Relaxed structures from a DFT study of atomic C adsorbed on Al/Sc-terminated Al3Sc(111) precovered with 14.6 N per nm²

They can include metastable forms and reference structures, such as a clean host or a free molecule. Learned potentials proposed many of the starting structures, and made any amorphous part.

A slab (Al48N17Sc16), relaxed in rev-vdW-DF2 with the first 32 atoms held:
81
Lattice="11.5808 0 0 -5.7904 10.0292 0 0 0 22.5" pbc="T T F"
Sc 0 0 6
Al 2.895 0 6
Sc 5.79 0 6
Al 8.686 0 6
Al -1.448 2.507 6
Al 1.448 2.507 6
Al 4.343 2.507 6
Al 7.238 2.507 6
Sc -2.895 5.015 6
Al 0 5.015 6
Sc 2.895 5.015 6
Al 5.79 5.015 6
Al -4.343 7.522 6
Al -1.448 7.522 6
Al 1.448 7.522 6
Al 4.343 7.522 6
Al 1.448 0.836 8.364
Al 4.343 0.836 8.364
Al 7.238 0.836 8.364
Al 10.133 0.836 8.364
Sc 0 3.343 8.364
Al 2.895 3.343 8.364
Sc 5.79 3.343 8.364
Al 8.686 3.343 8.364
Al -1.448 5.85 8.364
Al 1.448 5.85 8.364
Al 4.343 5.85 8.364
Al 7.238 5.85 8.364
Sc -2.895 8.358 8.364
Al 0 8.358 8.364
Sc 2.895 8.358 8.364
Al 5.79 8.358 8.364
Al 5.825 1.665 10.569
Al -1.483 4.226 10.643
Al 2.936 6.615 10.648
Al -4.349 9.211 10.582
Al 4.245 9.341 10.647
Al 1.647 4.015 10.714
Al 7.22 4.352 10.682
Al -1.412 8.915 10.659
Sc 5.738 6.809 10.777
Al 1.463 9.12 10.834
Sc 3.064 1.497 10.882
Sc 8.617 1.84 10.945
Al 0.025 1.661 10.954
Sc 0.122 6.497 11.042
Al 4.449 4.197 11.228
Al -3.089 6.716 11.467
N -4.572 7.936 11.959
N 1.485 9.059 12.763
N 0.062 1.654 12.865
Sc 5.603 0.198 13.005
N 3.155 1.308 13.142
Al 3.021 9.974 13.066
N 8.521 1.828 13.21
Al 1.65 2.465 13.173
N 4.455 4.317 13.158
Sc -5.467 9.659 13.194
N 0.252 6.247 13.406
N -2.888 6.397 13.383
Sc 8.83 4.337 13.505
Sc 2.712 5.545 13.521
Al -1.326 7.216 13.493
Al 4.251 2.64 13.84
Al -4.277 7.467 13.941
Al 10.257 1.85 14.093
Al 5.79 5.133 14.102
Al 1.062 7.859 14.117
Al 7.104 2.398 14.313
N 1.848 3.866 14.293
Al 0.18 4.569 14.325
N -0.914 8.767 14.317
N 5.605 6.897 14.378
Al -2.482 9.825 14.359
N 4.326 9.819 14.37
N 5.548 1.588 14.502
N 7.171 4.145 14.593
N -4.076 9.144 14.599
N -1.257 3.59 14.667
N 2.607 7.198 14.791
Al 4.212 7.997 14.804

A slab (Al48N17Sc16), relaxed in rev-vdW-DF2 with the first 32 atoms held:
81
Lattice="11.5808 0 0 -5.7904 10.0292 0 0 0 22.5" pbc="T T F"
Sc 0 0 6
Al 2.895 0 6
Sc 5.79 0 6
Al 8.686 0 6
Al -1.448 2.507 6
Al 1.448 2.507 6
Al 4.343 2.507 6
Al 7.238 2.507 6
Sc -2.895 5.015 6
Al 0 5.015 6
Sc 2.895 5.015 6
Al 5.79 5.015 6
Al -4.343 7.522 6
Al -1.448 7.522 6
Al 1.448 7.522 6
Al 4.343 7.522 6
Al 1.448 0.836 8.364
Al 4.343 0.836 8.364
Al 7.238 0.836 8.364
Al 10.133 0.836 8.364
Sc 0 3.343 8.364
Al 2.895 3.343 8.364
Sc 5.79 3.343 8.364
Al 8.686 3.343 8.364
Al -1.448 5.85 8.364
Al 1.448 5.85 8.364
Al 4.343 5.85 8.364
Al 7.238 5.85 8.364
Sc -2.895 8.358 8.364
Al 0 8.358 8.364
Sc 2.895 8.358 8.364
Al 5.79 8.358 8.364
Al -4.395 9.297 10.475
Al 5.831 1.601 10.618
Al -1.329 9.054 10.619
Al 1.544 4.072 10.729
Al -1.469 4.251 10.66
Al 7.217 4.394 10.719
Al 2.893 6.635 10.66
Al 4.203 9.328 10.671
Sc 0.054 6.593 10.796
Sc 3.027 1.526 10.875
Al -0.029 1.681 10.861
Sc 8.609 1.848 10.98
Al 4.418 4.138 11.043
Al 1.419 9.12 11.046
Sc 5.753 6.879 11.097
Al -2.819 6.744 11.449
N -4.215 8.034 11.795
N -0.065 1.689 12.774
N 4.404 4.118 12.961
N 1.386 9.028 13.045
Sc -5.507 9.697 13.017
N 2.974 1.237 13.13
Al 1.528 2.486 13.055
Al 2.905 10.016 13.138
Sc 5.412 0.14 13.259
N 8.489 1.854 13.293
Sc 2.805 5.363 13.42
N -2.737 6.367 13.352
Al 5.889 5.018 13.513
N 5.613 6.827 13.474
Sc 8.962 4.296 13.584
Al -4.212 7.432 13.663
Al 3.93 2.664 14.001
Al -1.266 7.146 13.994
Al 10.25 1.783 14.134
N 0.291 6.193 14.051
Al 1.426 7.631 14.226
Al 6.981 2.472 14.258
N 4.336 9.753 14.257
N 2.028 3.657 14.394
N -1.318 8.86 14.448
Al -2.859 9.797 14.354
N 5.401 1.719 14.529
N 7.167 4.229 14.46
Al 4.456 7.896 14.475
N -4.401 8.982 14.59
Al 0.357 4.431 14.699
N 2.979 6.948 14.749
N -1.146 3.478 14.811

A slab (Al48CN17Sc16), relaxed in rev-vdW-DF2 with the first 32 atoms held:
82
Lattice="11.5808 0 0 -5.7904 10.0292 0 0 0 22.5" pbc="T T F"
Sc 0 0 6
Al 2.895 0 6
Sc 5.79 0 6
Al 8.686 0 6
Al -1.448 2.507 6
Al 1.448 2.507 6
Al 4.343 2.507 6
Al 7.238 2.507 6
Sc -2.895 5.015 6
Al 0 5.015 6
Sc 2.895 5.015 6
Al 5.79 5.015 6
Al -4.343 7.522 6
Al -1.448 7.522 6
Al 1.448 7.522 6
Al 4.343 7.522 6
Al 1.448 0.836 8.364
Al 4.343 0.836 8.364
Al 7.238 0.836 8.364
Al 10.133 0.836 8.364
Sc 0 3.343 8.364
Al 2.895 3.343 8.364
Sc 5.79 3.343 8.364
Al 8.686 3.343 8.364
Al -1.448 5.85 8.364
Al 1.448 5.85 8.364
Al 4.343 5.85 8.364
Al 7.238 5.85 8.364
Sc -2.895 8.358 8.364
Al 0 8.358 8.364
Sc 2.895 8.358 8.364
Al 5.79 8.358 8.364
Al 1.557 4.219 10.541
Al -0.148 1.582 10.562
Al -4.562 9.333 10.61
Sc 0.073 6.575 10.653
Al 2.965 6.756 10.679
Al 1.348 9.171 10.725
Al 5.868 1.622 10.765
Sc 2.849 1.664 10.834
Al 7.388 4.044 10.77
Sc 6.001 6.738 10.927
Al 4.231 9.257 10.859
Al -1.278 3.997 10.984
Al 4.466 4.137 11.196
Al -1.749 8.792 11.324
N -3.666 7.895 11.395
Al -2.688 6.228 11.58
Sc 8.758 1.611 12.21
N -0.836 2.377 12.206
Al 0.908 2.886 12.673
N 2.241 1.535 12.845
N 3.907 9.593 12.833
N 4.017 4.249 13.027
N 5.758 6.875 13.038
Al 4.111 7.74 13.047
Sc 2.211 5.379 13.131
N -1.384 9.021 13.211
Al -4.185 7.693 13.385
N -2.817 6.404 13.531
Al -1.187 7.23 13.674
Sc 6.014 0.205 13.755
Sc 0.014 0.39 13.825
Al 3.1 0.173 13.897
Al 3.209 2.818 13.903
C 7.796 1.984 14.149
Al 4.985 5.503 14.092
N 1.455 3.713 14.268
Sc 8.152 4.61 14.324
N 0.318 6.375 14.339
N -4.201 9.247 14.298
N 3.318 6.685 14.373
N 4.504 1.611 14.544
Al 8.773 0.073 14.557
Al 6.005 2.749 14.75
Al -0.025 4.635 14.879
Al 1.718 7.442 14.885
N 1.48 9.174 14.944
N 6.211 4.516 15.009
N 10.302 0.768 15.325
Al 9.511 2.36 15.252
N -1.659 4.088 15.317

A slab (Al48CN17Sc16), relaxed in rev-vdW-DF2 with the first 32 atoms held:
82
Lattice="11.5808 0 0 -5.7904 10.0292 0 0 0 22.5" pbc="T T F"
Sc 0 0 6
Al 2.895 0 6
Sc 5.79 0 6
Al 8.686 0 6
Al -1.448 2.507 6
Al 1.448 2.507 6
Al 4.343 2.507 6
Al 7.238 2.507 6
Sc -2.895 5.015 6
Al 0 5.015 6
Sc 2.895 5.015 6
Al 5.79 5.015 6
Al -4.343 7.522 6
Al -1.448 7.522 6
Al 1.448 7.522 6
Al 4.343 7.522 6
Al 1.448 0.836 8.364
Al 4.343 0.836 8.364
Al 7.238 0.836 8.364
Al 10.133 0.836 8.364
Sc 0 3.343 8.364
Al 2.895 3.343 8.364
Sc 5.79 3.343 8.364
Al 8.686 3.343 8.364
Al -1.448 5.85 8.364
Al 1.448 5.85 8.364
Al 4.343 5.85 8.364
Al 7.238 5.85 8.364
Sc -2.895 8.358 8.364
Al 0 8.358 8.364
Sc 2.895 8.358 8.364
Al 5.79 8.358 8.364
Al 2.961 6.653 10.536
Al 1.522 4.245 10.573
Sc 0.116 6.646 10.616
Al 4.322 9.285 10.638
Al -4.482 9.409 10.626
Al -0.163 1.713 10.725
Al -1.442 4.226 10.685
Al 5.874 1.683 10.773
Al 7.314 4.171 10.788
Sc 2.855 1.734 10.864
Sc 5.943 6.872 11.044
Al 1.634 9.003 11.05
Al 4.409 4.263 11.204
Al -1.112 9.16 11.296
N -3.826 7.866 11.395
Al -2.606 6.464 11.557
Sc 8.701 1.616 12.003
N 3.143 9.543 12.144
N -0.706 2.222 12.583
Al 0.964 3.074 12.765
N 2.33 1.731 12.929
N 4.085 4.592 13.055
Sc 2.254 5.7 13.168
N 5.625 7.551 13.158
N -1.205 9.241 13.212
Al -4.084 7.845 13.399
Sc 0.469 0.363 13.521
N -2.718 6.555 13.523
Al -1.087 7.424 13.612
Al 4.051 8.599 13.606
Sc 6.098 0.46 13.806
Al 3.317 0.412 13.906
Al 3.301 3.105 13.896
C 7.874 2.168 14.082
Al 4.994 5.968 14.069
Al 9.992 2.329 14.299
N 1.613 3.979 14.29
Sc 8.346 4.747 14.363
N 3.28 7.079 14.432
N -3.872 9.38 14.363
N 4.645 1.906 14.483
Al 6.092 3.117 14.542
N 0.337 6.583 14.455
N 10.204 0.326 14.613
N 6.324 4.893 14.829
Al 0.1 4.81 14.905
Al 1.664 7.7 15.043
Al 8.466 0.561 15.138
N -1.433 3.948 15.102
N 1.342 9.427 15.257

A slab (Al48N17Sc16), relaxed in rev-vdW-DF2 with the first 32 atoms held:
81
Lattice="11.5808 0 0 -5.7904 10.0292 0 0 0 22.5" pbc="T T F"
Sc 0 0 6
Al 2.895 0 6
Sc 5.79 0 6
Al 8.686 0 6
Al -1.448 2.507 6
Al 1.448 2.507 6
Al 4.343 2.507 6
Al 7.238 2.507 6
Sc -2.895 5.015 6
Al 0 5.015 6
Sc 2.895 5.015 6
Al 5.79 5.015 6
Al -4.343 7.522 6
Al -1.448 7.522 6
Al 1.448 7.522 6
Al 4.343 7.522 6
Al 1.448 0.836 8.364
Al 4.343 0.836 8.364
Al 7.238 0.836 8.364
Al 10.133 0.836 8.364
Sc 0 3.343 8.364
Al 2.895 3.343 8.364
Sc 5.79 3.343 8.364
Al 8.686 3.343 8.364
Al -1.448 5.85 8.364
Al 1.448 5.85 8.364
Al 4.343 5.85 8.364
Al 7.238 5.85 8.364
Sc -2.895 8.358 8.364
Al 0 8.358 8.364
Sc 2.895 8.358 8.364
Al 5.79 8.358 8.364
Al 1.601 4.281 10.533
Al -0.123 1.624 10.568
Sc 0.062 6.587 10.644
Al 2.963 6.705 10.636
Al -4.545 9.354 10.559
Al 1.307 9.113 10.739
Al 4.314 9.225 10.673
Sc 2.791 1.72 10.845
Al 5.74 1.672 10.837
Al -1.34 4.07 10.915
Al 7.308 4.123 10.857
Sc 5.998 6.74 10.885
Sc 8.683 1.557 11.185
Al 4.402 4.178 11.314
N -3.622 7.947 11.334
Al -1.681 8.876 11.283
Al -2.676 6.291 11.576
N -0.941 2.49 12.22
N 3.879 9.58 12.513
Al 0.83 3.047 12.6
Al 4.075 7.767 12.843
N 2.07 1.619 12.869
N 5.756 6.983 13.005
Sc 2.235 5.482 13.129
N -1.416 9.163 13.182
N 4.065 4.253 13.259
Al -4.172 7.779 13.323
Sc 0.112 0.339 13.443
N -2.809 6.54 13.529
Al -1.174 7.369 13.577
Sc 5.875 0.419 13.67
Al 3.044 0.269 13.884
Al 2.945 2.873 13.992
Al 8.914 0.138 14.147
Al 9.957 2.558 14.091
Al 5.449 3.216 14.224
N 1.355 3.873 14.225
Al 4.954 5.774 14.203
N 3.309 6.879 14.32
N -4.206 9.294 14.274
Sc 8.075 4.826 14.351
N 0.326 6.598 14.354
N 4.334 1.71 14.518
N 1.55 9.484 14.688
N 10.343 0.982 14.831
Al -0.071 4.861 14.805
Al 1.72 7.721 14.753
N -1.683 4.139 14.916
N 6.161 4.67 15.04
